Relaxed crystal structures

SrScCl5 (I4/mmm), relaxed in r2SCAN:
{"group": "I4/mmm", "cell": {"a": 6.997, "c": 19.027}, "sites": [["Sr", "4c", 0, 0.5, 0], ["Sc", "4e", 0, 0, 0.132], ["Cl", "4e", 0, 0, 0.2509], ["Cl", "16m", 0.2393, 0.2393, 0.0916]]}

SrScCl5 (C2/c), relaxed in r2SCAN:
{"group": "C2/c", "cell": {"a": 11.556, "b": 8.164, "c": 9.802, "beta": 114.64}, "sites": [["Sc", "4a", 0, 0, 0], ["Sr", "4e", 0, 0.5548, 0.25], ["Cl", "4e", 0, 0.9242, 0.25], ["Cl", "8f", 1.038, 0.7017, 0.9797], ["Cl", "8f", 0.2278, 1.0532, 0.1228]]}

SrScCl5 (P21/c), relaxed in r2SCAN:
{"group": "P2_1/n", "cell": {"a": 6.889, "b": 7.387, "c": 15.524, "beta": 84.06}, "sites": [["Sc", "4e", -0.0027, 0.1574, 0.0949], ["Sr", "4e", 0.4629, 0.2385, 0.2414], ["Cl", "4e", 0.1364, 0.157, 0.9394], ["Cl", "4e", 0.1741, 0.4309, 0.1369], ["Cl", "4e", 0.8628, 0.1035, 0.2497], ["Cl", "4e", 0.6986, 0.3023, 0.0719], ["Cl", "4e", 0.2876, 0.9702, 0.1356]]}

SrScCl5 (P-1), relaxed in r2SCAN:
{"group": "P-1", "cell": {"a": 7.323, "b": 7.193, "c": 8.355, "alpha": 104.31, "beta": 107.71, "gamma": 79.29}, "sites": [["Sc", "2i", 0.0927, 0.1731, 0.2059], ["Sr", "2i", 0.6868, 0.1992, 0.4413], ["Cl", "2i", 0.084, 0.1291, 0.8972], ["Cl", "2i", 0.3085, 0.4337, 0.2968], ["Cl", "2i", 0.1083, 0.1926, 0.511], ["Cl", "2i", 0.7817, 0.3616, 0.1854], ["Cl", "2i", 0.395, -0.0666, 0.2653]]}

SrScCl5 (P212121), relaxed in r2SCAN:
{"group": "P2_12_12_1", "cell": {"a": 17.542, "b": 6.921, "c": 6.182}, "sites": [["Sc", "4a", 0.1527, 0.0892, 0.0784], ["Sr", "4a", 0.9177, 0.1353, 0.001], ["Cl", "4a", 0.1849, 0.375, 0.2822], ["Cl", "4a", 0.0723, 0.2586, 0.8118], ["Cl", "4a", 0.1265, 0.7727, 0.9155], ["Cl", "4a", 0.038, 0.0243, 0.3073], ["Cl", "4a", 0.2773, 0.1201, 0.8742]]}

SrScCl5 (P21/c), relaxed in r2SCAN:
{"group": "P2_1/n", "cell": {"a": 7.566, "b": 10.574, "c": 9.807, "beta": 100.1}, "sites": [["Sc", "4e", 0.091, 0.0577, 0.19], ["Sr", "4e", 0.6434, 0.1721, 0.3604], ["Cl", "4e", 0.1085, 0.862, 0.0343], ["Cl", "4e", 0.3223, 0.9883, 0.3821], ["Cl", "4e", 0.9985, 0.2371, 0.3054], ["Cl", "4e", 0.8431, 0.9414, 0.2698], ["Cl", "4e", 0.3448, 0.167, 0.106]]}

SrScCl5 (P21/c), relaxed in r2SCAN:
{"group": "P2_1/c", "cell": {"a": 6.411, "b": 7.478, "c": 17.67, "beta": 106.64}, "sites": [["Sc", "4e", 0.1516, 0.9036, 0.0957], ["Sr", "4e", 0.7136, 0.005, 0.27], ["Cl", "4e", 0.1876, 0.9197, 0.9581], ["Cl", "4e", 0.37, 0.1894, 0.1405], ["Cl", "4e", 0.1253, 0.8932, 0.2378], ["Cl", "4e", 0.5096, 0.7471, 0.145], ["Cl", "4e", -0.0216, 0.6176, 0.0809]]}
